Relaxed crystal structures

Zr5B6 (Cmmm), relaxed in r2SCAN:
{"group": "Cmmm", "cell": {"a": 3.218, "b": 24.368, "c": 3.548}, "sites": [["Zr", "2a", 0, 0, 0], ["Zr", "4i", 0, 0.3886, 0], ["Zr", "4j", 0, 0.1953, 0.5], ["B", "4i", 0, 0.2696, 0], ["B", "4j", 0, 0.0765, 0.5], ["B", "4j", 0, 0.462, 0.5]]}

Zr4BN2 (P4122), relaxed in r2SCAN:
{"group": "P4_122", "cell": {"a": 6.634, "c": 9.452}, "sites": [["Zr", "8d", 0.2424, 0.9882, -0.0014], ["Zr", "8d", 0.2446, 0.5082, 0.0128], ["B", "4a", 0, 0.2543, 0], ["N", "4a", 0, 0.7479, 0], ["N", "4b", 0.5, 0.7502, 0]]}
